Relaxed structures from a DFT study of these cases:
- tetrakis(dimethylamido)hafnium adsorbed on a full inhibitor layer of butanethiol (bound by BuSH + OH* → C4H9S* + H2O; 4.1 per nm²) on amorphous MoO3 with 4.1 OH per nm² (a model of molybdenum's native oxide)
- the reaction Hf(NMe2)4 → Hf(NMe2)3* + NMe2* (Hf(NMe2)4 = tetrakis(dimethylamido)hafnium) at a full inhibitor layer of butanethiol (bound by BuSH + OH* → C4H9S* + H2O; 4.1 per nm²) on amorphous MoO3 with 4.1 OH per nm² (a model of molybdenum's native oxide)
- the reaction [C4H9S]* + Hf(NMe2)4 → NMe2* + [C4H9S]Hf(NMe2)3 (Hf(NMe2)4 = tetrakis(dimethylamido)hafnium) at a full inhibitor layer of butanethiol (bound by BuSH + OH* → C4H9S* + H2O; 4.1 per nm²) on amorphous MoO3 with 4.1 OH per nm² (a model of molybdenum's native oxide)
- tetrakis(dimethylamido)hafnium adsorbed on a full inhibitor layer of butanethiol (bound by BuSH + OH* → C4H9S* + H2O; 4.1 per nm²), less one molecule per cell, on amorphous MoO3 with 4.1 OH per nm² (a model of molybdenum's native oxide)
- the reaction Hf(NMe2)4 → Hf(NMe2)3* + NMe2* (Hf(NMe2)4 = tetrakis(dimethylamido)hafnium) at a full inhibitor layer of butanethiol (bound by BuSH + OH* → C4H9S* + H2O; 4.1 per nm²), less one molecule per cell, on amorphous MoO3 with 4.1 OH per nm² (a model of molybdenum's native oxide)
- the reaction O-H* + Hf(NMe2)4 → O-Hf(NMe2)3* + HNMe2 (Hf(NMe2)4 = tetrakis(dimethylamido)hafnium) at a full inhibitor layer of butanethiol (bound by BuSH + OH* → C4H9S* + H2O; 4.1 per nm²), less one molecule per cell, on amorphous MoO3 with 4.1 OH per nm² (a model of molybdenum's native oxide)
- the reaction [C4H9S]* + Hf(NMe2)4 → NMe2* + [C4H9S]Hf(NMe2)3 (Hf(NMe2)4 = tetrakis(dimethylamido)hafnium) at a full inhibitor layer of butanethiol (bound by BuSH + OH* → C4H9S* + H2O; 4.1 per nm²), less one molecule per cell, on amorphous MoO3 with 4.1 OH per nm² (a model of molybdenum's native oxide)

They can include metastable forms and reference structures, such as a clean host or a free molecule. Learned potentials proposed many of the starting structures, and made any amorphous part.

A slab (C20H46Mo24O70S5), relaxed in r2SCAN+rVV10 with the first 43 atoms held:
165
Lattice="13 0 0 -6.5 11.2583 0 0 0 30" pbc="T T F"
O -2.151 4.494 6
O -0.95 9.185 7.229
O 8.567 1.091 7.396
Mo -2.117 4.834 7.626
O -1.539 6.527 7.747
O 6.435 5.624 7.984
O 9.152 5.327 8.115
O -0.499 4.087 8.322
O 10.257 3.019 8.43
O 5.813 8.746 8.506
O 2.169 2.164 8.592
O 3.189 4.625 8.637
Mo -1.074 8.255 8.609
O 0.763 7.199 8.722
Mo 8.963 1.84 8.828
O 2.924 8.847 8.979
O 7.749 3.328 9.081
Mo 7.602 5.463 9.164
O -2.623 8.65 9.317
O 4.824 2.537 9.488
Mo 2.947 3.269 9.6
O 0.022 9.267 9.84
O 9.829 0.616 9.915
O -0.38 1.605 9.937
O 7.693 7.056 9.885
Mo 1.635 8.255 9.87
Mo -0.291 3.282 9.985
O -5.095 9.765 10.029
O 7.378 1.193 10.089
Mo 6.277 8.704 10.109
O -2.503 11.09 10.23
Mo 6.331 2.698 10.397
O 1.331 3.843 10.587
O 6.424 4.612 10.554
O -1.199 6.78 10.633
O 5.244 7.024 10.683
O 5.21 9.742 10.908
Mo -3.538 9.984 10.949
O 9.081 5.018 10.977
O -1.529 3.874 11.064
O 2.178 7.141 11.236
O 3.85 4.557 11.278
O 2.118 9.838 11.312
O 3.041 2.056 11.474
Mo 9.014 0.25 11.626
O 9.077 2.459 11.744
Mo 4.896 5.768 11.888
O -2.722 8.584 11.939
O 5.96 2.434 12.052
Mo 9.67 4.06 12.297
Mo -1.505 7.246 12.254
O 7.258 8.288 12.361
O -4.085 10.889 12.36
O 10.304 0.198 12.686
O 7.513 0.495 12.842
O 0.155 7.746 12.757
O 0.794 1.964 12.929
O -2.135 5.769 12.962
Mo 2.717 1.663 13.139
O 6.126 5.095 13.054
O 3.934 6.675 13.092
Mo 1.969 7.135 13.231
O 11.12 3.135 13.527
O 4.536 0.78 13.647
O 8.605 4.434 13.628
O 3.193 3.067 13.933
Mo 6.275 1.188 13.978
O 1.512 5.714 14.019
Mo 7.094 8.415 14.083
Mo -0.501 2.254 14.208
O -1.881 8.173 14.343
O 2.235 8.36 14.368
O 5.662 9.407 14.468
O 6.643 2.858 14.596
O 6.917 6.773 14.795
O 2.051 0.683 14.873
Mo 6.705 4.799 14.881
O -4.491 9.068 14.879
O 11.947 0.748 14.989
H -2.266 10.828 15.153
O 6.542 0.266 15.361
O 0.212 3.198 15.406
O 3.128 10.831 15.535
O 5.248 4.81 15.689
Mo -2.346 8.366 15.995
O -2.555 10.414 15.991
Mo 4.685 10.417 15.964
O 7.893 4.834 16.256
O -3.189 6.714 16.293
H 3.269 5.85 16.418
Mo -4.531 11.063 16.45
H 7.499 2.4 16.636
O 6.789 10.538 16.64
S 4.36 8.222 16.683
H 1.989 8.359 16.726
S 9.827 2.768 16.831
H 1.627 5.455 16.806
O -0.93 8.199 16.883
H 8.379 0.946 17.079
Mo 9.616 5.048 17.221
S -1.069 5.095 17.184
C 8.242 2.001 17.325
H 3.058 3.502 17.316
C 2.608 5.629 17.259
H 7.861 7.162 17.503
C 2.733 8.177 17.506
O 2.195 0.994 17.62
H -0.835 2.84 17.816
H 6.839 8.555 17.762
H 0.659 3.755 18.01
C 3.125 4.381 17.959
S -3.864 9.134 17.979
S 4.261 11.22 18.124
H 5.724 1.829 18.197
C -0.41 3.767 18.222
H 4.175 4.513 18.241
C 2.545 6.836 18.197
C 7.704 8.025 18.151
H 2.704 9.02 18.206
H 6.559 0.387 18.73
H 1.576 6.869 18.71
C 7.774 2.171 18.755
O 9.16 5.117 18.833
C 6.436 1.454 18.942
H 2.57 4.169 18.878
H 7.655 3.231 18.996
H 3.305 6.732 18.98
H 5.367 9.335 18.988
H 6.578 5.721 19.05
H 6.386 10.772 19.132
H 5.44 7.034 19.22
C 5.375 10.391 19.285
H 8.523 1.769 19.447
C 7.482 7.593 19.591
C -0.693 3.88 19.707
C 6.335 6.591 19.67
H -1.774 3.843 19.882
H -0.307 1.795 20.013
H 8.393 7.146 19.996
H -0.345 4.848 20.083
H 7.259 8.47 20.209
C 5.861 1.651 20.337
H 1.078 2.813 20.314
H 4.898 1.149 20.44
H 2.805 10.18 20.378
C -0.005 2.747 20.462
H 5.71 2.713 20.548
H 3.735 8.739 20.748
C 4.896 10.547 20.722
H 11.273 0.348 20.968
C 3.605 9.794 21.02
H 6.533 1.254 21.102
H 5.198 5.448 21.124
C 6.037 6.147 21.094
H 5.694 10.172 21.375
H 6.903 5.652 21.538
H 5.782 7.001 21.727
C -0.334 2.752 21.948
H -1.411 2.662 22.112
H -0.008 3.682 22.418
H 0.154 1.926 22.469
C 3.192 9.908 22.48
H 2.266 9.367 22.676
H 3.035 10.953 22.76
H 3.963 9.502 23.139

A slab (C20H46Mo24O70S5), relaxed in r2SCAN+rVV10 with the first 43 atoms held:
165
Lattice="13 0 0 -6.5 11.2583 0 0 0 30" pbc="T T F"
O -2.151 4.494 6
O -0.95 9.185 7.229
O 8.567 1.091 7.396
Mo -2.117 4.834 7.626
O -1.539 6.527 7.747
O 6.435 5.624 7.984
O 9.152 5.327 8.115
O -0.499 4.087 8.322
O 10.257 3.019 8.43
O 5.813 8.746 8.506
O 2.169 2.164 8.592
O 3.189 4.625 8.637
Mo -1.074 8.255 8.609
O 0.763 7.199 8.722
Mo 8.963 1.84 8.828
O 2.924 8.847 8.979
O 7.749 3.328 9.081
Mo 7.602 5.463 9.164
O -2.623 8.65 9.317
O 4.824 2.537 9.488
Mo 2.947 3.269 9.6
O 0.022 9.267 9.84
O 9.829 0.616 9.915
O -0.38 1.605 9.937
O 7.693 7.056 9.885
Mo 1.635 8.255 9.87
Mo -0.291 3.282 9.985
O -5.095 9.765 10.029
O 7.378 1.193 10.089
Mo 6.277 8.704 10.109
O -2.503 11.09 10.23
Mo 6.331 2.698 10.397
O 1.331 3.843 10.587
O 6.424 4.612 10.554
O -1.199 6.78 10.633
O 5.244 7.024 10.683
O 5.21 9.742 10.908
Mo -3.538 9.984 10.949
O 9.081 5.018 10.977
O -1.529 3.874 11.064
O 2.178 7.141 11.236
O 3.85 4.557 11.278
O 2.118 9.838 11.312
O 3.046 2.051 11.461
Mo 9.003 0.253 11.624
O 9.058 2.464 11.73
Mo 4.897 5.767 11.889
O -2.729 8.577 11.929
O 5.961 2.437 12.054
Mo 9.66 4.056 12.298
Mo -1.507 7.242 12.255
O 7.261 8.287 12.355
O -4.079 10.885 12.365
O 10.295 0.212 12.683
O 7.504 0.501 12.846
O 0.155 7.736 12.76
O 0.777 1.933 12.877
O -2.138 5.767 12.965
Mo 2.701 1.662 13.122
O 6.114 5.087 13.067
O 3.939 6.686 13.086
Mo 1.983 7.177 13.235
O 11.099 3.104 13.5
O 8.595 4.432 13.628
O 4.528 0.798 13.662
O 3.152 3.073 13.916
Mo 6.272 1.195 13.988
O 1.55 5.797 14.107
Mo 7.105 8.409 14.078
Mo -0.518 2.211 14.16
O -1.884 8.204 14.321
O 2.263 8.458 14.302
O 5.668 9.385 14.474
O 6.632 2.863 14.621
O 6.933 6.77 14.79
O 2.017 0.688 14.852
Mo 6.694 4.801 14.895
O -4.484 9.072 14.877
O 11.945 0.71 14.958
H -2.299 10.876 15.125
O 0.21 3.168 15.334
O 6.543 0.266 15.365
O 3.152 10.823 15.567
O 5.243 4.843 15.714
Mo -2.372 8.408 15.966
Mo 4.709 10.39 15.985
O -2.574 10.46 15.968
O 7.898 4.845 16.261
O -3.217 6.759 16.265
Mo -4.545 11.097 16.444
O 6.78 10.544 16.648
S 9.872 2.783 16.747
H 2.083 6.293 16.745
S 4.324 8.188 16.67
H 2.022 8.781 16.692
H 7.516 2.44 16.764
O -0.962 8.244 16.865
S -1.034 5.157 16.998
H 8.429 0.97 17.07
Mo 9.658 5.06 17.155
C 8.326 2.018 17.361
C 2.654 8.249 17.406
H 7.832 7.253 17.48
O 2.165 1.054 17.589
H -0.678 2.933 17.704
H 0.793 3.905 17.74
C 2.119 6.854 17.684
H 6.832 8.622 17.922
C -0.259 3.891 18.037
H 1.078 6.985 18.004
S -3.853 9.194 17.975
S 4.259 11.209 18.128
C 7.731 8.073 18.194
H 2.731 8.871 18.307
H 3.925 5.93 18.404
H 5.982 1.513 18.599
C 2.892 6.072 18.74
C 8.029 2.143 18.842
H 2.467 5.066 18.811
O 9.284 5.1 18.789
H 7.091 0.209 18.962
H 6.661 5.762 18.977
H 7.801 3.181 19.1
H 6.406 10.813 19.134
C 6.848 1.247 19.214
H 5.333 9.407 19.208
C 5.382 10.495 19.348
H 8.911 1.856 19.424
C -0.43 4.062 19.532
H 5.58 7.003 19.567
C 7.658 7.554 19.619
H -1.491 3.991 19.794
H -0.095 5.059 19.838
C 6.544 6.522 19.759
H 0.075 2.006 19.904
H 8.613 7.104 19.9
H 1.429 3.097 20.036
C 2.868 6.724 20.118
H 3.366 7.698 20.118
C 0.366 2.994 20.279
H 7.49 8.39 20.307
H 1.84 6.886 20.455
C 6.489 1.357 20.689
C 4.936 10.891 20.749
H 11.43 0.724 20.84
H 5.641 0.717 20.94
H 3.372 6.105 20.862
H 3.903 10.561 20.907
H 6.223 2.384 20.951
C 6.536 5.854 21.125
H 5.729 5.123 21.206
H 7.331 1.063 21.32
H 7.48 5.334 21.304
H 6.869 10.612 21.648
H 5.829 9.201 21.733
C 0.165 3.065 21.785
C 5.835 10.293 21.825
H 6.402 6.588 21.925
H -0.889 2.94 22.048
H 0.486 4.033 22.177
H 0.735 2.291 22.302
C 5.399 10.694 23.227
H 11.919 0.521 23.346
H 4.381 10.356 23.431
H 6.053 10.262 23.986

A slab (C28H70HfMo24N4O70S5), relaxed in r2SCAN+rVV10 with the first 43 atoms held:
202
Lattice="13 0 0 -6.5 11.2583 0 0 0 32.5" pbc="T T F"
O -2.151 4.494 6
O -0.95 9.185 7.229
O 8.567 1.091 7.396
Mo -2.117 4.834 7.626
O -1.539 6.527 7.747
O 6.435 5.624 7.984
O 9.152 5.327 8.115
O -0.499 4.087 8.322
O 10.257 3.019 8.43
O 5.813 8.746 8.506
O 2.169 2.164 8.592
O 3.189 4.625 8.637
Mo -1.074 8.255 8.609
O 0.763 7.199 8.722
Mo 8.963 1.84 8.828
O 2.924 8.847 8.979
O 7.749 3.328 9.081
Mo 7.602 5.463 9.164
O -2.623 8.65 9.317
O 4.824 2.537 9.488
Mo 2.947 3.269 9.6
O 0.022 9.267 9.84
O 9.829 0.616 9.915
O -0.38 1.605 9.937
O 7.693 7.056 9.885
Mo 1.635 8.255 9.87
Mo -0.291 3.282 9.985
O -5.095 9.765 10.029
O 7.378 1.193 10.089
Mo 6.277 8.704 10.109
O -2.503 11.09 10.23
Mo 6.331 2.698 10.397
O 1.331 3.843 10.587
O 6.424 4.612 10.554
O -1.199 6.78 10.633
O 5.244 7.024 10.683
O 5.21 9.742 10.908
Mo -3.538 9.984 10.949
O 9.081 5.018 10.977
O -1.529 3.874 11.064
O 2.178 7.141 11.236
O 3.85 4.557 11.278
O 2.118 9.838 11.312
O 3.046 2.073 11.468
Mo 9.004 0.253 11.632
O 9.094 2.46 11.722
Mo 4.909 5.756 11.893
O 6.002 2.466 12.061
O -2.644 8.663 12.09
Mo -1.516 7.242 12.233
Mo 9.673 4.051 12.288
O 7.275 8.322 12.259
O -4.094 10.906 12.326
O 10.314 0.208 12.668
O 7.546 0.533 12.885
O 0.775 1.893 12.91
O 0.076 7.717 12.896
O -2.217 5.838 13.014
Mo 2.742 1.701 13.143
O 6.081 5.06 13.091
O 3.93 6.675 13.09
Mo 1.982 7.097 13.236
O 11.127 3.201 13.525
O 4.552 0.947 13.619
O 8.576 4.411 13.597
O 3.063 3.156 13.916
Mo 6.303 1.253 14.022
O 1.509 5.665 13.989
Mo 7.022 8.491 13.974
Mo -0.516 2.237 14.164
O 5.543 9.449 14.31
O 2.209 8.304 14.393
O 6.752 2.865 14.673
O 6.874 6.847 14.713
O -4.615 9.209 14.738
O 2.127 0.65 14.842
O 11.852 0.762 14.943
Mo 6.854 4.897 14.892
O 6.444 0.25 15.377
O 0.267 3.117 15.362
O 3.007 10.75 15.493
H -2.049 10.611 15.59
O 5.503 4.794 15.867
Mo 4.597 10.399 15.851
O 8.169 5.104 16.135
O -2.657 10.216 16.236
O -0.511 8.558 16.335
H 3.458 5.778 16.396
Mo -4.6 11.006 16.379
O 6.729 10.457 16.483
O -2.923 7.16 16.607
S 4.385 8.185 16.58
H 1.789 5.39 16.659
H 2.021 8.326 16.734
S 9.81 2.964 16.989
S -0.881 5.167 16.986
Mo 9.818 5.341 17.198
C 2.735 5.552 17.183
H 3.127 3.414 17.251
Mo -1.872 8.602 17.329
H 5.374 0.817 17.436
O 1.951 1.008 17.505
C 2.799 8.106 17.471
H 7.998 7.257 17.581
H 0.686 10.5 17.61
H 8.048 1.54 17.697
H -0.842 2.936 17.817
H 0.757 3.679 17.765
H 6.728 8.434 17.76
H 7.583 3.235 17.856
C 3.193 4.289 17.901
S 10.706 0.002 17.987
C 8.385 2.517 18.053
C -0.277 3.841 18.067
C 2.608 6.748 18.129
H 4.234 4.389 18.22
H 2.813 8.923 18.202
C 7.593 8.003 18.262
C 4.955 0.434 18.373
H 3.882 0.575 18.357
S -4.2 9.362 18.415
H 1.612 6.752 18.591
C 0.292 10.213 18.592
N -1.185 10.299 18.61
H 2.594 4.09 18.795
O 9.411 5.4 18.822
H 5.39 6.611 18.77
H 0.623 9.2 18.817
H 5.949 9.865 18.775
H -0.104 0.302 18.883
H 6.686 5.447 18.877
O -1.513 7.828 18.904
H 3.326 6.646 18.952
C 5.593 10.847 19.081
H 5.346 1.051 19.19
H 0.715 10.885 19.348
C 6.205 6.271 19.417
C 8.754 2.486 19.535
C -0.4 4.175 19.54
C 7.209 7.402 19.597
H 9.335 1.581 19.735
H 0.118 5.119 19.745
H 2.434 0.573 19.838
H 9.402 3.335 19.767
H -1.454 4.337 19.786
H 8.104 7.039 20.105
H -0.33 2.13 20.179
H 1.225 2.927 20.2
H 6.944 3.423 20.214
H 6.781 8.183 20.238
H 6.902 1.674 20.286
C 0.165 3.073 20.427
H 4.538 8.773 20.424
H 3.235 9.941 20.418
C 7.544 2.542 20.46
Hf -2.045 9.194 20.501
C 5.193 10.817 20.547
H 4.935 4.961 20.604
C 5.648 5.777 20.745
H 11.294 0.527 20.867
C 2.715 0.674 20.884
H 1.568 8.154 20.912
C 4.201 9.711 20.883
H 3.2 1.655 21.015
H -1.827 6.173 20.979
H 0.128 7.131 20.974
H 6.118 10.662 21.118
H 5.131 6.582 21.276
N -2.929 10.854 21.316
H 6.447 5.415 21.397
N -0.219 9.152 21.431
H 1.787 0.699 21.477
H 9.571 5.662 21.499
C 0.623 7.979 21.451
H 1.396 10.503 21.511
N -3.078 7.743 21.596
C -2.616 6.377 21.703
C 7.954 2.586 21.925
C -0.023 3.379 21.906
H -0.177 11.187 21.94
C 0.442 10.292 22.017
H 8.583 3.457 22.129
H 8.527 1.695 22.199
H -1.084 3.479 22.151
H 0.467 4.318 22.177
H 8.024 7.241 22.373
H -4.599 8.973 22.351
C 4.034 9.524 22.383
H 0.394 2.591 22.537
H 0.885 7.684 22.479
C -4.173 7.981 22.507
H 7.085 2.639 22.585
H 3.309 8.743 22.616
H -2.233 6.157 22.712
H 4.985 9.248 22.846
C -2.703 10.944 22.752
H 3.691 10.448 22.858
H 4.321 0.614 23.022
H -2.103 10.105 23.118
H 0.677 10.129 23.081
H -3.654 10.933 23.305
H -3.847 7.905 23.557

A slab (C28H70HfMo24N4O70S5), relaxed in r2SCAN+rVV10 with the first 43 atoms held:
202
Lattice="13 0 0 -6.5 11.2583 0 0 0 32.5" pbc="T T F"
O -2.151 4.494 6
O -0.95 9.185 7.229
O 8.567 1.091 7.396
Mo -2.117 4.834 7.626
O -1.539 6.527 7.747
O 6.435 5.624 7.984
O 9.152 5.327 8.115
O -0.499 4.087 8.322
O 10.257 3.019 8.43
O 5.813 8.746 8.506
O 2.169 2.164 8.592
O 3.189 4.625 8.637
Mo -1.074 8.255 8.609
O 0.763 7.199 8.722
Mo 8.963 1.84 8.828
O 2.924 8.847 8.979
O 7.749 3.328 9.081
Mo 7.602 5.463 9.164
O -2.623 8.65 9.317
O 4.824 2.537 9.488
Mo 2.947 3.269 9.6
O 0.022 9.267 9.84
O 9.829 0.616 9.915
O -0.38 1.605 9.937
O 7.693 7.056 9.885
Mo 1.635 8.255 9.87
Mo -0.291 3.282 9.985
O -5.095 9.765 10.029
O 7.378 1.193 10.089
Mo 6.277 8.704 10.109
O -2.503 11.09 10.23
Mo 6.331 2.698 10.397
O 1.331 3.843 10.587
O 6.424 4.612 10.554
O -1.199 6.78 10.633
O 5.244 7.024 10.683
O 5.21 9.742 10.908
Mo -3.538 9.984 10.949
O 9.081 5.018 10.977
O -1.529 3.874 11.064
O 2.178 7.141 11.236
O 3.85 4.557 11.278
O 2.118 9.838 11.312
O 3.046 2.073 11.468
Mo 9.004 0.253 11.632
O 9.093 2.459 11.719
Mo 4.909 5.755 11.893
O 6.001 2.466 12.061
O -2.644 8.664 12.09
Mo -1.515 7.243 12.233
Mo 9.674 4.049 12.285
O 7.271 8.326 12.261
O -4.093 10.906 12.326
O 10.314 0.208 12.668
O 7.546 0.534 12.883
O 0.774 1.894 12.907
O 0.078 7.719 12.896
O -2.216 5.841 13.015
Mo 2.742 1.702 13.143
O 6.081 5.06 13.094
O 3.931 6.676 13.088
Mo 1.983 7.101 13.237
O 11.128 3.2 13.522
O 4.549 0.949 13.624
O 8.575 4.409 13.593
O 3.061 3.159 13.913
Mo 6.303 1.253 14.022
O 1.511 5.67 13.994
Mo 7.017 8.495 13.976
Mo -0.515 2.239 14.163
O 5.538 9.452 14.315
O 2.213 8.308 14.393
O 6.756 2.863 14.672
O 6.871 6.849 14.712
O -4.621 9.214 14.741
O 2.119 0.655 14.842
O 11.852 0.767 14.948
Mo 6.86 4.9 14.892
O 6.447 0.249 15.376
O 0.269 3.124 15.357
O 3.003 10.76 15.494
H -2.059 10.623 15.577
O 5.517 4.786 15.876
Mo 4.591 10.407 15.855
O 8.185 5.112 16.125
O -2.66 10.229 16.23
O -0.503 8.576 16.327
H 3.496 5.779 16.42
Mo -4.605 11.012 16.38
O 6.725 10.461 16.487
O -2.912 7.176 16.589
S 4.385 8.195 16.59
H 1.824 5.388 16.66
H 2.02 8.318 16.746
S 9.833 2.982 17
S -0.865 5.188 16.979
Mo 9.833 5.359 17.188
C 2.763 5.55 17.198
H 3.154 3.412 17.269
Mo -1.867 8.618 17.319
H 5.382 0.83 17.43
O 1.947 1.016 17.504
C 2.801 8.105 17.482
H 8.007 7.261 17.577
H 0.69 10.511 17.608
H 8.085 1.542 17.708
H -0.792 2.944 17.772
H 7.587 3.231 17.828
H 0.786 3.728 17.78
H 6.735 8.436 17.75
C 3.215 4.287 17.919
S 10.7 0.004 17.996
C 8.399 2.532 18.051
C -0.26 3.858 18.055
C 2.622 6.745 18.143
H 4.253 4.387 18.247
H 2.809 8.923 18.212
H 3.885 0.588 18.345
C 7.599 8.006 18.255
C 4.958 0.447 18.366
S -4.198 9.369 18.411
H 1.624 6.74 18.603
C 0.293 10.221 18.588
N -1.183 10.311 18.603
H 2.608 4.088 18.808
O 9.424 5.436 18.811
H 5.401 6.597 18.766
H 0.62 9.206 18.808
H 5.877 9.801 18.798
H -0.088 0.217 18.864
H 6.709 5.446 18.868
O -1.509 7.842 18.893
H 3.34 6.652 18.966
C 5.577 10.809 19.086
H 5.346 1.064 19.185
H 0.718 10.887 19.348
C 6.22 6.264 19.41
C 8.745 2.532 19.537
C -0.437 4.155 19.53
C 7.213 7.406 19.59
H -1.503 4.266 19.748
H 2.429 0.582 19.827
H 9.391 1.675 19.751
H 9.32 3.43 19.776
H 0.033 5.116 19.77
H -0.246 2.092 20.082
H 8.109 7.053 20.103
H 6.846 3.317 20.173
H 6.775 8.184 20.228
H 6.959 1.573 20.274
H 1.231 3.006 20.264
C 7.519 2.497 20.443
C 0.148 3.058 20.41
H 3.22 9.99 20.448
H 4.499 8.799 20.527
Hf -2.052 9.204 20.491
H 4.96 4.946 20.599
C 5.192 10.832 20.556
C 5.673 5.762 20.739
H 11.322 0.563 20.849
C 2.709 0.683 20.873
H -1.824 6.174 20.945
H 1.568 8.187 20.922
C 4.175 9.764 20.935
H 3.2 1.661 21.003
H 0.135 7.154 20.975
H 6.118 10.671 21.124
H 5.159 6.564 21.278
N -2.943 10.858 21.31
H 6.478 5.398 21.383
N -0.23 9.173 21.428
H 1.78 0.716 21.464
H 9.585 5.657 21.49
C 0.621 8.005 21.455
H 1.373 10.538 21.522
N -3.07 7.739 21.583
C -2.601 6.375 21.681
C 7.898 2.599 21.913
C -0.178 3.275 21.881
H -0.209 11.206 21.942
H -1.261 3.279 22.042
C 0.417 10.317 22.022
H 8.439 3.528 22.114
H 8.548 1.77 22.208
H 0.209 4.236 22.232
H 8.039 7.227 22.371
H -4.588 8.96 22.358
C 3.989 9.655 22.441
H 0.252 2.493 22.511
H 0.877 7.714 22.485
C -4.159 7.968 22.505
H 7.017 2.579 22.559
H -2.202 6.155 22.685
H 3.252 8.896 22.704
C -2.725 10.948 22.747
H 4.932 9.391 22.928
H 3.653 10.605 22.864
H 4.298 0.618 23.02
H -2.127 10.108 23.116
H 0.647 10.153 23.087
H -3.679 10.938 23.294
H -3.824 7.885 23.551
